Relaxed surfaces of CaZrP2 (R-3m)

Miller indices refer to the conventional cell with roughly a = 3.9 Å, c = 19.8 Å. A slab's termination, or an adsorbate's site, needn't be the most stable one. Unless it was free, the lattice is the bulk crystal's, which may come from another functional.

A (0001) slab with Ca beyond the crystal's formula (3 Ca, 4 P and 2 Zr atoms), relaxed in r2SCAN:
9
Lattice="3.8592 0 0 -1.9296 3.3421 0 0 0 28.2325" pbc="T T F"
Ca 0 0 7.704
P 0 2.228 9.329
Zr 1.93 1.114 10.874
P 0 0 12.313
Ca 0 2.228 14.116
P 1.93 1.114 15.92
Zr 0 0 17.358
P 0 2.228 18.903
Ca 1.93 1.114 20.529

A (0001) slab (4 Ca, 8 P and 4 Zr atoms), relaxed in r2SCAN:
16
Lattice="3.8592 0 0 0 6.6842 0 0 0 28.2325" pbc="T T F"
Ca 0 0.034 7.893
P 0 2.259 9.347
P 1.93 5.53 9.303
Zr 1.93 1.149 10.84
Zr 0 4.417 10.813
P 1.93 3.354 12.293
P 0 6.673 12.297
Ca 0 2.228 14.116
Ca 1.93 5.57 14.116
P 1.93 1.102 15.94
P 0 4.467 15.936
Zr 0 0.039 17.42
Zr 1.93 3.307 17.393
P 0 2.197 18.885
P 1.93 5.611 18.93
Ca 0 4.423 20.34

A (0001) slab with Ca2P4 beyond the crystal's formula (4 Ca, 8 P and 2 Zr atoms), relaxed in r2SCAN:
14
Lattice="3.8592 0 0 0 6.6842 0 0 0 25.2679" pbc="T T F"
P 1.93 3.4 7.406
P 0 4.527 7.419
Ca 0 2.318 9.394
Ca 1.93 5.482 9.457
P 1.93 1.104 11.082
P 0 4.468 11.207
Zr 0 0 12.634
Zr 1.93 3.342 12.634
P 0 2.217 14.061
P 1.93 5.58 14.185
Ca 1.93 1.202 15.811
Ca 0 4.366 15.874
P 0 2.157 17.849
P 1.93 3.284 17.862
